Relaxed structures: amorphous SiO2/HfO2 with an oxide layer of 50% Be and 50% Sc

Each slab has the added oxide between SiO2 below and HfO2 above. Learned potentials melted, quenched and relaxed it. DFT then relaxed only its middle, for up to 12 steps.

A slab (Be4Hf24O106Sc4Si24), relaxed in r2SCAN:
162
Lattice="10.5 0 0 0 10.5 0 0 0 29" pbc="T T F"
O 2.996 5.014 5.446
O 5.366 3.873 5.847
O 5.246 6.572 5.786
Si 4.455 5.193 6.149
O 0.257 4.085 6.41
O 7.318 8.254 6.381
Si 1.819 4.564 6.513
O 7.016 1.911 6.585
O 10.146 8.079 6.735
Si 5.887 7.631 6.871
O 3.101 0.407 6.967
O 2.465 3.141 7.035
Si 5.922 2.995 7.107
O 4.772 8.794 7.124
O 1.563 6.036 7.177
Si 8.675 8.676 7.219
O 8.685 10.321 7.268
Si 8.118 1.306 7.619
Si 0.922 7.451 7.616
O 2.119 8.527 7.553
Si 3.167 1.871 7.715
O 9.255 2.443 7.73
Si 3.418 9.474 7.7
O 4.248 5.209 7.807
O 4.739 2.2 7.863
Si 10.026 3.853 7.864
O 6.521 4.073 8.198
O 6.17 6.789 8.245
O 9.201 5.213 8.264
O 8.483 7.932 8.645
Si 5.619 5.339 8.717
O 7.323 1.287 9.034
O 0.644 3.569 9.018
O 0.328 7.123 9.109
O 2.486 1.594 9.17
Si 9.276 6.598 9.163
O 3.622 9.763 9.303
Si 1.435 2.57 10.051
O 5.768 5.252 10.269
O 1.176 9.605 10.468
O 9.036 10.496 10.458
Si 7.808 1.1 10.568
O 8.879 6.269 10.66
Si 2.817 9.613 10.704
O 0.536 1.555 10.942
Si 0.009 0.024 11.122
O 8.26 2.481 11.186
O 1.912 3.627 11.237
O 6.627 0.533 11.539
O 3.184 8.244 11.567
O 3.228 0.19 11.83
Si 6.023 5.585 11.803
Be 8.615 3.634 12.002
Si 8.261 6.386 12.128
O 6.757 7.058 12.079
O 7.503 4.844 12.298
O 4.605 5.399 12.395
O 9.988 3.995 12.501
Si 1.066 4.006 12.6
Sc 3.212 6.633 12.73
O 10.276 10.068 12.677
Si 6.468 0.457 13.147
O 1.462 5.532 13.122
O 9.307 6.908 13.162
Hf 3.402 9.549 13.508
O 5.531 9.669 13.477
O 7.911 0.176 13.812
O 5.783 1.762 13.835
O 1.596 2.989 13.819
O 1.94 8.055 14.012
Be 1.036 1.509 14.079
O 4.411 7.571 14.057
Si 9.473 10.415 14.068
O 2.062 0.394 14.25
Be 5.843 8.246 14.172
O 4.233 3.923 14.268
Hf 0.407 6.901 14.368
Be 2.967 3.164 14.549
O 10.17 1.221 14.669
Si 5.077 2.738 14.946
O 7.062 7.974 15.053
O 9.574 9.052 15.063
O 3.614 2.09 15.565
O 3.821 9.518 15.616
Si 8.434 8.023 15.839
O 9.393 6.668 15.892
Sc 3.291 7.463 15.911
O 1.463 6.246 15.96
Sc 2.621 0.45 16.18
O 5.968 2.978 16.246
O 4.535 6.305 16.729
O 8.317 8.482 17.411
Hf 0.192 5.821 17.512
O 1.093 0.81 17.575
O 1.271 3.997 17.554
O 6.164 0.595 17.785
O 9.037 0.923 17.844
O 9.243 4.273 17.769
O 3.137 8.379 17.754
O 3.715 0.793 17.885
Hf 5.086 2.43 17.975
O 0.451 7.83 17.973
Hf 10.348 2.513 18.135
O 4.15 4.298 18.078
Sc 10.188 9.686 18.142
Si 4.914 5.961 18.263
Hf 4.944 9.498 18.29
O 5.71 7.597 18.496
O 6.38 5.325 18.657
Hf 7.602 0.801 19.249
O 6.607 2.659 19.232
Hf 2.504 4.228 19.243
Hf 7.904 4.34 19.305
O 1.294 5.913 19.27
Hf 2.069 7.875 19.329
Hf 7.589 7.909 19.302
Hf 2.335 0.816 19.398
O 1.216 2.531 19.604
O 3.833 6.17 19.603
O 1.135 9.675 19.616
O 8.794 6.198 19.712
O 8.935 9.531 19.744
O 6.457 9.599 19.692
O 3.762 2.485 19.782
O 9.074 2.588 19.784
O 3.716 9.637 19.857
O 2.575 0.856 21.436
O 7.826 0.856 21.425
O 2.576 4.335 21.435
O 7.827 4.333 21.427
O 2.589 7.844 21.431
O 7.84 7.845 21.422
O 5.104 0.846 21.631
O 10.356 0.847 21.632
O 5.105 4.34 21.631
O 10.356 4.34 21.632
O 5.115 7.844 21.619
O 10.367 7.843 21.622
Hf 3.988 2.594 21.922
Hf 9.24 2.592 21.915
Hf 4 6.093 21.913
Hf 9.252 6.091 21.909
Hf 3.999 9.594 21.915
Hf 9.252 9.593 21.907
Hf 1.33 0.844 23.023
Hf 6.583 0.845 23.014
Hf 1.331 4.339 23.022
Hf 6.583 4.34 23.015
Hf 1.338 7.842 23.016
Hf 6.589 7.843 23.007
O 0.182 2.592 23.445
O 2.626 2.595 23.404
O 5.435 2.594 23.444
O 7.877 2.594 23.395
O 0.193 6.096 23.44
O 2.634 6.092 23.386
O 5.444 6.098 23.435
O 7.884 6.092 23.377
O 0.192 9.59 23.438
O 2.634 9.595 23.387
O 5.446 9.591 23.437
O 7.885 9.596 23.376

A slab (Be4Hf24O106Sc4Si24), relaxed in r2SCAN:
162
Lattice="10.5 0 0 0 10.5 0 0 0 28" pbc="T T F"
O 10.183 8.895 5.078
O 0.717 1.18 5.301
O 9.416 6.224 5.349
O 10.373 3.712 5.427
O 7.665 4.291 5.699
O 4.187 0.811 5.796
O 5.076 3.48 5.841
Si 9.2 7.764 5.844
Si 0.645 10.102 5.773
O 7.568 8.087 5.898
O 2.205 9.547 5.929
O 2.51 2.918 5.978
Si 9.216 4.729 6.003
Si 0.905 2.618 6.104
O 4.89 8.663 6.251
Si 3.995 2.358 6.37
Si 6.223 4.49 6.447
O 5.842 6.102 6.408
Si 3.746 9.859 6.47
Si 6.169 7.696 6.707
O 2.195 6.465 6.975
O 10.27 10.38 7.107
O 9.73 7.758 7.379
O 9.373 4.705 7.633
O 0.59 2.769 7.724
O 4.166 2.169 7.99
O 6.368 3.982 7.975
Si 9.988 9.17 8.12
O 3.679 10.112 8.09
O 6.127 0.39 8.272
Si 2.169 5.741 8.301
O 6.428 7.874 8.33
Si 10.389 3.931 8.646
O 0.977 9.071 8.741
Si 4.596 0.791 8.753
O 8.571 9.499 8.797
O 8.294 1.542 9.127
O 0.923 5.104 9.08
Si 7.472 0.143 9.155
O 3.418 5.279 9.175
Si 6.275 4.311 9.541
O 6.215 5.857 9.826
Si 6.375 7.426 9.875
O 10.024 3.218 10.036
Si 8.572 2.563 10.332
O 5.011 3.709 10.334
O 7.569 3.781 10.331
Si 1.144 8.705 10.33
O 4.502 0.762 10.368
O 2.448 7.772 10.524
Si 3.694 4.601 10.64
O 5.073 8.046 10.625
O 7.702 7.711 10.743
O 6.943 10.385 10.667
O 10.324 7.845 10.754
O 1.165 10.055 11.2
O 2.65 3.62 11.316
Si 3.772 7.485 11.427
Si 5.696 0.549 11.488
O 3.924 5.881 11.634
O 8.787 1.794 11.72
Si 9.008 7.643 11.667
Sc 0.192 0.989 11.958
O 6.092 1.976 12.089
O 9.134 6.173 12.362
Be 2.767 2.746 12.517
O 5.332 10.119 12.738
O 8.949 8.826 12.778
O 3.611 8.219 12.861
O 1.377 2.157 12.997
O 6.981 4.726 13.01
Be 8.603 1.972 13.346
O 9.556 3.669 13.304
Si 8.578 4.983 13.294
O 3.835 2.479 13.638
O 9.593 0.729 13.682
Hf 5.846 3.142 13.669
Si 4.833 8.926 13.717
Be 0.458 3.206 13.755
O 5.929 7.786 13.991
Si 9.342 9.665 14.12
O 7.527 2.394 14.422
O 0.309 9.153 14.612
O 8.424 5.491 14.847
Sc 6.377 6.116 14.81
O 5.08 4.608 14.943
Sc 2.586 1.992 15.123
O 1.077 3.312 15.114
O 4.351 9.58 15.119
O 8.261 9.576 15.287
O 0.722 6.156 15.519
Be 9.613 5.758 15.908
Hf 0.646 8.092 16.2
Sc 8.193 3.201 16.334
O 3.062 3.274 16.609
O 6.178 3.054 16.741
Hf 1.313 4.562 16.68
O 9.36 7.051 16.699
O 2.835 0.81 16.777
O 9.26 1.483 16.807
O 9.754 4.402 16.757
O 6.106 6.087 16.82
O 2.999 5.743 17.043
Hf 4.712 4.489 17.09
O 2.416 8.525 17.091
Hf 4.294 9.934 17.089
O 6.222 0.299 17.153
Hf 8.262 10.162 17.213
O 10.099 9.199 17.639
O 4.673 8.352 18.271
O 7.64 8.547 18.322
O 1.101 3.372 18.383
Hf 6.258 1.944 18.492
Hf 2.745 2.005 18.486
O 8.015 3.109 18.453
Hf 2.925 7.127 18.461
Hf 9.875 2.214 18.62
Hf 6.287 7.081 18.55
Hf 9.444 7.467 18.614
O 4.544 3.165 18.686
O 0.926 6.58 18.68
O 4.356 0.624 18.947
O 8.1 0.683 19.05
O 4.584 5.873 19.011
O 1.005 0.913 19.052
O 8.009 6.076 19.066
O 2.751 1.909 20.661
O 6.25 1.907 20.662
O 9.757 1.911 20.663
O 2.749 7.159 20.66
O 6.254 7.156 20.658
O 9.761 7.161 20.661
O 2.748 4.631 20.858
O 6.25 4.629 20.855
O 9.751 4.632 20.855
O 2.752 9.882 20.861
O 6.251 9.879 20.855
O 9.753 9.882 20.86
Hf 1.002 0.497 21.148
Hf 4.5 0.495 21.146
Hf 8.001 0.494 21.147
Hf 1 5.749 21.144
Hf 4.498 5.744 21.14
Hf 7.999 5.744 21.142
Hf 2.747 3.159 22.247
Hf 6.248 3.158 22.246
Hf 9.751 3.161 22.247
Hf 2.751 8.408 22.247
Hf 6.251 8.405 22.244
Hf 9.754 8.41 22.249
O 1.001 1.867 22.62
O 4.499 1.862 22.62
O 7.997 1.863 22.618
O 1.001 7.115 22.62
O 4.502 7.11 22.613
O 8.002 7.112 22.613
O 0.997 4.309 22.673
O 4.499 4.303 22.668
O 7.999 4.305 22.669
O 1.003 9.557 22.677
O 4.503 9.552 22.672
O 7.999 9.554 22.672

A slab (Be4Hf24O106Sc4Si24), relaxed in r2SCAN:
162
Lattice="10.5 0 0 0 10.5 0 0 0 28" pbc="T T F"
O 1.71 0.561 5.157
O 2.025 3.406 5.285
O 2.77 6.049 5.547
O 9.518 6.581 5.537
O 8.828 3.955 5.596
O 10.242 9.147 5.631
O 4.935 7.755 5.66
O 2.35 8.626 5.665
Si 1.447 2 5.878
O 10.325 1.927 6.001
Si 1.227 9.735 6
O 7.623 1.511 6.106
Si 3.375 7.465 6.115
O 7.717 8.217 6.212
Si 2.111 4.739 6.261
Si 9.323 7.994 6.319
Si 8.882 2.516 6.373
Si 9.522 5.212 6.38
Si 6.15 8.318 6.632
O 5.924 9.937 6.724
O 0.576 4.932 6.759
Si 6.875 0.625 7.272
O 2.175 1.933 7.335
O 3.033 4.495 7.556
O 1.116 10.161 7.59
O 8.635 5.38 7.747
O 3.365 7.484 7.741
O 9.944 7.774 7.825
O 8.842 2.826 7.971
O 5.944 7.46 8.012
O 8.086 10.448 8.117
O 5.98 1.523 8.264
Si 1.67 0.915 8.488
Si 8.258 4.146 8.723
Si 4.543 7.228 8.83
O 6.67 3.954 8.946
Si 3.363 4.396 9.106
O 2.913 0.369 9.416
Si 5.769 2.687 9.359
O 4.222 3.062 9.356
O 4.429 5.671 9.42
Si 10.332 8.034 9.358
O 0.646 1.602 9.544
O 1.409 7.984 9.652
Si 8.31 10.141 9.704
O 9.777 9.484 9.823
O 2.169 4.475 10.121
O 3.987 8.147 10.061
O 8.93 4.208 10.168
O 9.616 6.913 10.28
O 7.222 9.152 10.363
O 8.252 1.07 10.467
O 6.151 6.802 10.816
Si 2.533 8.014 10.819
O 6.18 2.471 10.908
Si 3.192 0.344 11.03
Be 5.125 5.751 10.964
Si 0.767 1.753 11.168
O 4.656 0.392 11.566
O 2.319 1.592 11.637
Si 7.425 1.799 11.647
Si 6.764 8.08 11.556
O 2.351 9.481 11.624
O 0.387 3.267 11.666
Si 9.425 3.974 11.659
O 2.45 6.78 11.811
O 10.412 0.645 11.943
Si 9.48 6.95 11.897
Sc 2.391 4.844 12.046
O 4.457 4.973 12.049
O 8.409 2.908 12.394
O 9.564 5.391 12.396
O 8.079 7.548 12.356
Be 5.762 10.333 12.439
O 0.146 7.852 12.53
O 5.889 8.857 12.631
O 7.012 0.826 12.867
Hf 0.531 9.674 13.169
Be 4.411 5.167 13.587
O 3.095 4.42 13.998
O 9.204 9.524 14.058
Sc 8.741 1.093 14.318
O 0.385 4.243 14.344
O 0.262 1.02 14.472
O 5.117 6.082 14.556
O 7.685 5.54 14.816
O 1.666 9.274 14.795
Hf 9.365 4.672 15.438
Si 6.414 6.286 15.413
O 8.363 2.81 15.526
Hf 1.962 4.079 15.571
O 9.868 6.933 15.753
Hf 8.728 8.665 15.796
O 2.522 2.127 15.893
O 6.829 7.852 15.889
O 8.191 0.238 16.081
Hf 1.263 0.517 16.058
Sc 1.245 7.721 16.072
O 2.278 5.988 16.201
O 5.609 0.871 16.566
O 0.03 9.31 16.767
O 0.156 4.243 16.923
Be 4.828 10.106 16.947
O 3.22 10.424 16.924
O 6.213 5.845 17.009
Hf 7.458 1.863 17.119
Hf 4.055 2.058 17.343
O 10.448 1.355 17.374
O 3.159 3.951 17.549
O 5.791 3.11 17.577
O 2.346 7.903 17.841
O 8.232 8.812 17.929
O 5.029 8.994 18.017
Hf 2.825 5.854 18.145
Hf 6.595 7.731 18.123
O 8.204 3.722 18.21
Hf 9.741 10.306 18.4
Hf 6.474 4.666 18.64
Sc 10.103 4.132 18.775
Hf 3.01 9.536 18.789
O 8.143 1.014 18.861
O 4.196 0.98 18.98
O 1.054 5.656 19.01
O 4.737 6.149 18.964
O 7.791 6.253 18.976
O 1.195 10.354 19.039
O 9.838 2.577 20.55
O 9.843 7.823 20.546
O 2.844 2.573 20.556
O 6.345 2.58 20.561
O 2.853 7.821 20.551
O 6.359 7.828 20.555
O 2.851 0.046 20.743
O 9.846 0.049 20.74
O 9.848 5.295 20.747
O 6.349 0.05 20.75
O 2.849 5.294 20.752
O 6.348 5.301 20.758
Hf 1.097 1.161 21.029
Hf 4.599 1.164 21.041
Hf 8.097 1.168 21.035
Hf 1.098 6.407 21.033
Hf 4.599 6.412 21.04
Hf 8.101 6.416 21.037
Hf 2.845 3.823 22.143
Hf 6.346 3.83 22.148
Hf 9.845 3.824 22.139
Hf 2.851 9.075 22.134
Hf 6.354 9.078 22.14
Hf 9.849 9.077 22.13
O 1.09 2.527 22.504
O 4.592 2.53 22.517
O 8.098 2.535 22.513
O 1.099 7.78 22.499
O 4.604 7.781 22.51
O 8.109 7.784 22.512
O 1.096 4.971 22.567
O 4.593 4.973 22.572
O 8.098 4.978 22.568
O 1.1 10.221 22.554
O 4.599 10.221 22.564
O 8.102 10.228 22.561

A slab (Be4Hf24O106Sc4Si24), relaxed in r2SCAN:
162
Lattice="10.5 0 0 0 10.5 0 0 0 28" pbc="T T F"
O 8.546 9.016 5.047
O 9.991 1.163 5.244
O 8.214 6.169 5.277
O 1.482 3.083 5.673
O 9.409 3.753 5.69
Si 7.879 7.685 5.811
Si 9.007 10.452 5.799
O 6.736 4.058 5.873
O 7.59 0.715 6.015
Si 10.462 2.546 6.033
O 2.165 5.665 5.956
O 6.249 7.796 5.966
Si 8.198 4.75 6.12
O 4.088 3.887 6.293
O 3.49 7.952 6.259
Si 2.477 4.132 6.441
O 5.176 10.099 6.482
Si 4.969 8.501 6.704
Si 5.566 3.624 6.921
Si 2.273 7.023 6.854
O 0.841 7.789 6.903
Si 6.334 0.602 7.034
O 9.816 9.944 7.124
O 5.664 2.043 7.234
O 8.616 7.689 7.248
O 10.492 2.224 7.616
Si 10.016 8.405 7.625
O 8.33 4.993 7.737
O 2.137 4.033 8.025
O 5.89 4.426 8.32
O 4.992 8.235 8.293
O 6.987 0.029 8.399
O 2.608 6.528 8.379
Si 10.066 3.283 8.925
Si 7.31 4.896 9.001
O 0.206 4.806 9.106
Si 1.839 5.204 9.097
O 10.22 8.305 9.213
O 8.46 3.479 9.488
Si 4.731 8.503 9.851
Si 6.506 0.221 9.987
O 0.105 2.35 10.142
O 3.505 9.536 10.136
O 5.1 1.055 10.219
O 7.227 5.78 10.293
O 6.094 9.191 10.456
O 2.463 5.176 10.552
O 4.521 7.172 10.726
Si 10.238 8.889 10.711
O 0.4 10.348 10.705
O 7.673 0.908 10.809
O 2.531 1.36 11.02
Si 3.845 0.374 11.058
Be 3.626 5.953 11.134
Si 0.929 1.308 11.158
O 8.72 8.855 11.335
Sc 8.748 2.334 11.508
O 0.574 7.906 11.704
Si 7.851 5.433 11.815
O 9.4 5.894 11.81
O 7.745 3.877 12.143
O 0.151 1.873 12.459
O 4.287 10.425 12.541
O 4.011 5.737 12.594
Si 10.316 6.877 12.719
O 7.034 6.425 12.789
Sc 5.166 7.331 12.795
Si 8.453 9.158 12.917
O 9.017 0.09 13.248
O 9.22 7.813 13.635
Sc 2.473 5.122 13.721
O 0.776 6.09 13.663
O 6.992 9.008 13.655
O 1.726 0.069 13.767
O 2.346 3.255 14.156
O 3.75 8.062 14.194
Hf 0.057 0.821 14.371
Sc 3.495 10.15 14.363
Be 6.519 10.289 14.532
O 6.898 1.27 14.725
O 5.63 6.578 14.803
Hf 7.618 6.868 14.884
O 9.399 2.644 15.002
Be 7.917 2.323 15.243
O 8.625 5.314 15.185
O 3.94 1.613 15.437
O 3.193 5.702 15.43
Si 4.142 6.962 15.36
Si 2.614 2.543 15.539
Be 9.621 4.156 15.474
O 5.368 9.917 15.527
O 10.175 9.718 15.564
O 1.237 1.7 15.891
Hf 5.733 1.527 16.503
O 7.248 2.962 16.505
O 0.328 4.433 16.509
O 4.257 7.619 16.831
O 7.227 7.584 16.78
O 2.33 9.899 16.895
O 2.646 3.342 16.974
O 7.217 0.049 17.125
O 1.284 7.062 17.206
Hf 0.489 9.136 17.201
Hf 5.686 9.07 17.445
Si 0.546 5.633 17.61
Hf 0.57 2.45 17.666
O 4.781 0.406 17.924
O 10.262 0.573 17.965
O 5.229 3.032 18.007
O 9.575 5.996 18.118
O 9.37 3.094 18.308
O 9.386 8.714 18.427
Hf 7.46 3.495 18.461
Hf 8.078 7.105 18.622
Hf 3.039 7.192 18.559
Hf 8.403 0.042 18.681
Hf 3.564 3.758 18.699
Hf 3.025 10.425 18.677
O 4.126 5.581 18.782
O 1.517 5.122 18.86
O 2.004 1.858 19.05
O 4.245 8.74 18.964
O 7.024 5.382 19.098
O 6.943 8.869 19.127
O 7.148 1.683 19.209
O 1.672 8.849 19.155
O 2.901 0.064 20.77
O 8.153 0.067 20.779
O 2.9 3.568 20.772
O 8.15 3.57 20.779
O 2.902 7.067 20.77
O 8.153 7.066 20.777
O 0.373 0.072 20.97
O 5.625 0.074 20.969
O 0.372 3.571 20.967
O 5.624 3.573 20.97
O 0.374 7.07 20.969
O 5.626 7.073 20.971
Hf 1.488 1.822 21.254
Hf 6.739 1.822 21.262
Hf 1.488 5.321 21.255
Hf 6.74 5.322 21.264
Hf 1.489 8.821 21.255
Hf 6.741 8.822 21.262
Hf 4.152 0.07 22.355
Hf 9.405 0.071 22.362
Hf 4.153 3.571 22.356
Hf 9.405 3.571 22.361
Hf 4.153 7.071 22.357
Hf 9.405 7.07 22.361
O 2.858 1.819 22.725
O 8.109 1.823 22.734
O 2.86 5.322 22.727
O 8.11 5.323 22.737
O 2.859 8.819 22.728
O 8.111 8.818 22.736
O 0.051 1.822 22.783
O 5.299 1.821 22.783
O 0.053 5.32 22.781
O 5.299 5.321 22.784
O 0.051 8.822 22.782
O 5.299 8.823 22.783

A slab (Be4Hf24O106Sc4Si24), relaxed in r2SCAN:
162
Lattice="10.5 0 0 0 10.5 0 0 0 28" pbc="T T F"
O 1.194 2.421 5.143
O 9.444 0.815 5.503
O 1.853 4.984 5.526
O 3.773 2.955 5.568
O 1.628 7.661 5.621
O 3.962 6.274 5.847
O 5.391 8.342 5.777
O 7.312 9.922 5.802
O 5.031 0.62 5.917
Si 2.246 3.444 5.861
O 1.341 10.381 5.922
Si 0.433 1.247 5.965
O 9.752 8.802 6.092
Si 2.404 6.354 6.216
O 6.418 5.698 6.348
Si 0.856 8.887 6.359
Si 5.823 9.786 6.391
Si 8.786 10.09 6.355
Si 4.861 2.137 6.476
O 6.269 3.005 6.487
Si 5.295 6.881 6.491
Si 6.443 4.4 7.34
O 0.125 1.775 7.468
O 2.088 3.343 7.46
O 2.34 6.485 7.845
O 4.353 1.982 8.027
O 1.108 8.76 7.957
O 5.719 9.681 8.019
O 8.699 10.322 7.97
O 5.27 7.155 8.093
O 5.158 4.375 8.336
Si 0.986 2.712 8.448
O 7.704 4.504 8.371
Si 1.553 7.498 8.859
Si 5.941 8.342 8.948
Si 4.948 2.99 9.122
O 0.121 3.906 9.096
O 7.53 8.297 9.243
O 0.308 6.6 9.427
Si 8.389 9.685 9.418
O 6.441 2.6 9.574
O 1.745 1.934 9.663
Si 7.61 3.787 9.905
O 2.567 7.899 10.031
Si 10.426 5.174 10.138
O 9.781 9.367 10.157
O 5.168 8.391 10.343
O 7.545 0.198 10.376
O 4.125 3.525 10.41
O 8.781 5.108 10.495
O 8.497 2.685 10.8
Si 3.877 7.629 10.904
O 6.506 4.71 10.987
Si 2.059 1.443 11.175
O 4.21 6.075 11.179
O 1.296 0.051 11.375
Si 4.87 4.62 11.363
Si 8.059 1.27 11.496
O 0.739 5.061 11.515
Be 7.767 5.522 11.628
Si 10.355 9.871 11.591
O 3.586 1.204 11.718
O 9.369 0.559 12.157
O 1.688 2.558 12.337
O 3.603 8.357 12.309
O 0.028 8.616 12.547
O 6.987 1.561 12.7
O 4.564 4.047 12.845
O 7.722 6.052 12.975
Hf 3.618 2.399 13.317
Sc 0.991 4.272 13.281
Si 3.846 8.555 13.835
O 9.915 4.622 14.225
Si 6.758 1.474 14.32
Sc 0.5 8.395 14.385
O 5.318 9.008 14.412
O 5.028 1.365 14.463
O 2.543 9.091 14.591
O 2.347 3.141 14.75
Hf 8.52 5.895 14.71
O 3.987 7.095 14.769
O 7.5 0.159 14.92
O 9.089 7.832 14.989
O 7.135 2.788 15.163
O 1.421 6.779 15.28
O 6.651 6.707 15.428
Si 5.41 7.681 15.409
O 0.108 10.134 15.416
Be 2.625 7.693 15.553
Be 4.51 1.11 15.939
Hf 8.803 9.61 15.97
O 3.098 0.976 16.558
Hf 1.944 3.053 16.761
O 8.312 5.189 16.752
O 5.544 1.4 17.025
O 3.022 4.778 16.955
O 5.266 7.974 16.991
O 2.655 8.196 17.045
Sc 6.8 3.073 17.129
O 0.489 4.482 17.099
O 0.038 8.469 17.174
O 0.635 1.427 17.287
O 5.717 4.777 17.31
Sc 1.633 6.225 17.312
Hf 1.514 10.034 17.317
Hf 6.871 6.461 17.588
O 7.765 8.471 17.639
O 8.299 0.278 17.758
Be 7.089 9.857 18.193
O 8.411 2.98 18.34
O 3.086 2.832 18.503
Hf 9.562 4.669 18.526
Hf 4.329 1.23 18.641
Hf 4.208 4.646 18.637
Hf 9.725 1.437 18.712
Hf 4.05 8.142 18.675
Hf 9.533 8.036 18.776
O 3.062 10.018 18.759
O 3.07 6.424 18.881
O 8.339 6.356 18.985
O 0.341 6.474 19.019
O 0.253 10.022 19.113
O 5.8 9.982 19.055
O 5.559 2.941 19.156
O 5.58 6.599 19.168
O 0.278 3.09 19.256
O 4.438 1.252 20.794
O 9.688 1.254 20.792
O 4.436 4.755 20.793
O 9.686 4.756 20.791
O 4.436 8.253 20.791
O 9.687 8.256 20.791
O 1.716 1.247 20.988
O 6.965 1.248 20.989
O 1.715 4.745 20.988
O 6.965 4.746 20.99
O 1.715 8.247 20.988
O 6.965 8.247 20.987
Hf 0.603 2.997 21.276
Hf 5.852 2.998 21.278
Hf 0.603 6.497 21.274
Hf 5.852 6.497 21.276
Hf 0.602 9.997 21.277
Hf 5.852 9.996 21.276
Hf 3.188 1.246 22.378
Hf 8.439 1.247 22.378
Hf 3.187 4.746 22.377
Hf 8.439 4.747 22.376
Hf 3.188 8.245 22.376
Hf 8.438 8.247 22.377
O 4.483 3.001 22.749
O 9.734 3.002 22.747
O 4.483 6.501 22.749
O 9.734 6.502 22.747
O 4.484 9.998 22.748
O 2.042 2.995 22.803
O 7.293 2.997 22.805
O 2.043 6.495 22.8
O 7.294 6.497 22.802
O 2.043 9.996 22.802
O 7.293 9.997 22.801
O 9.734 10.002 22.75

A slab (Be4Hf24O106Sc4Si24), relaxed in r2SCAN:
162
Lattice="10.5 0 0 0 10.5 0 0 0 28" pbc="T T F"
O 4.05 3.231 5.172
O 6.595 4.036 5.245
O 1.349 4.02 5.424
O 7.47 6.649 5.435
O 6.12 1.372 5.582
O 5.039 7.69 5.59
O 3.249 5.728 5.655
Si 5.555 2.891 5.757
O 9.084 4.483 5.843
O 6.96 9.418 5.792
Si 2.902 4.169 5.904
Si 7.578 5.099 6.009
Si 6.583 7.89 6.071
O 8.576 0.774 6.263
Si 0.034 3.964 6.409
Si 3.808 7.034 6.419
Si 7.029 0.372 6.518
O 2.605 8.134 6.528
O 0.008 2.388 6.797
O 0.534 10.145 6.761
Si 9.966 0.881 7.073
O 5.448 2.96 7.363
Si 1.488 8.949 7.414
O 2.979 3.756 7.496
O 6.995 5.216 7.544
O 0.316 5.029 7.6
O 6.71 7.757 7.696
O 4.504 6.445 7.793
O 0.514 7.755 7.97
O 6.599 0.377 8.142
Si 4.164 3.02 8.32
Si 6.077 6.374 8.262
O 2.411 9.719 8.5
O 9.461 0.794 8.603
Si 0.559 6.25 8.611
O 3.743 1.508 8.728
O 2.123 6.02 9.041
Si 3.455 0.041 9.379
O 4.195 4.087 9.585
Si 6.312 0.276 9.738
O 4.93 9.864 9.707
O 10.011 6.151 9.781
O 6.234 6.346 9.845
Si 2.769 4.866 9.979
Si 9.36 0.441 10.195
O 1.728 3.699 10.32
O 7.792 10.394 10.373
O 2.606 0.084 10.735
O 5.772 1.503 10.767
O 10.498 9.906 10.78
Be 9.313 5.607 10.94
O 9.621 1.769 11.097
O 2.983 5.766 11.362
Sc 6.705 7.132 11.514
Be 1.98 2.963 11.585
O 8.994 4.242 11.613
Si 1.439 9.85 11.602
O 1.841 8.254 11.804
O 8.636 6.727 11.926
O 3.309 2.287 12.011
Si 4.858 1.773 12.1
Si 9.796 2.952 12.181
Si 2.009 6.706 12.246
O 6.074 8.763 12.401
O 0.532 6.085 12.555
O 0.861 3.127 12.728
O 4.392 0.316 12.842
O 6.019 5.755 12.819
O 1.563 0.174 12.973
Be 2.785 1.081 13.242
O 5.629 2.634 13.238
Si 9.605 6.534 13.249
O 8.863 2.677 13.513
Sc 7.442 4.333 13.507
Si 5.216 9.53 13.499
O 2.761 6.531 13.7
O 9.789 7.914 14.034
O 8.971 5.374 14.154
O 4.258 8.434 14.235
Hf 4.88 6.24 14.377
O 3.086 2.011 14.546
O 6.097 10.275 14.647
Sc 1.984 3.685 14.69
O 3.993 4.459 14.792
O 9.041 0.268 14.901
Hf 4.918 2.698 15.28
O 6.975 3.153 15.303
Hf 8.868 2.173 15.448
O 6.528 5.756 15.368
Hf 2.447 7.66 15.381
O 1.279 9.24 15.542
Hf 9.649 9.083 15.587
O 0.482 2.39 15.69
O 1.229 6.001 15.741
O 4.13 7.029 16.302
O 7.804 8.641 16.499
Hf 6.513 10.256 16.534
O 4.998 1.218 16.791
O 2.474 3.374 16.826
O 8.79 3.874 16.858
Be 1.306 9.98 16.893
Si 1.428 2.145 17.029
Hf 6.943 4.849 17.024
O 7.952 1.042 17.065
O 2.228 0.699 17.174
O 5.281 3.859 17.244
O 9.842 7.292 17.193
Si 0.784 6.482 17.259
O 10.379 10.085 17.387
O 1.97 7.606 17.49
O 5.353 9.399 17.928
O 6.235 6.71 18.001
Hf 8.069 7.595 18.247
O 0.337 2.218 18.257
O 0.704 5.256 18.285
Hf 4.17 7.546 18.31
Sc 3.705 4.024 18.443
Hf 3.959 0.464 18.458
Hf 9.246 0.656 18.616
Hf 9.697 4.004 18.632
O 8.318 5.574 18.847
O 3.384 5.861 19.027
O 3.112 9.268 19.033
O 3.221 2.223 19.102
O 8.212 9.424 19.059
O 8.41 2.417 19.151
O 4.343 0.555 20.693
O 9.592 0.556 20.686
O 4.341 4.052 20.694
O 9.59 4.053 20.689
O 4.338 7.55 20.687
O 9.588 7.551 20.682
O 1.813 0.555 20.887
O 7.06 0.551 20.884
O 1.811 4.053 20.888
O 7.06 4.05 20.886
O 1.807 7.553 20.877
O 7.058 7.552 20.876
Hf 2.927 2.304 21.178
Hf 8.176 2.302 21.171
Hf 2.924 5.804 21.171
Hf 8.174 5.802 21.165
Hf 2.924 9.302 21.169
Hf 8.174 9.301 21.163
Hf 5.589 0.549 22.278
Hf 0.338 0.551 22.274
Hf 0.336 4.053 22.277
Hf 5.588 4.051 22.279
Hf 5.588 7.55 22.271
Hf 0.336 7.552 22.269
O 9.539 2.304 22.648
O 4.289 5.805 22.649
O 9.537 5.807 22.644
O 4.291 9.3 22.644
O 9.54 9.303 22.639
O 1.481 2.303 22.701
O 4.29 2.305 22.657
O 6.733 2.299 22.698
O 1.48 5.805 22.695
O 6.732 5.803 22.693
O 1.482 9.299 22.694
O 6.734 9.298 22.694
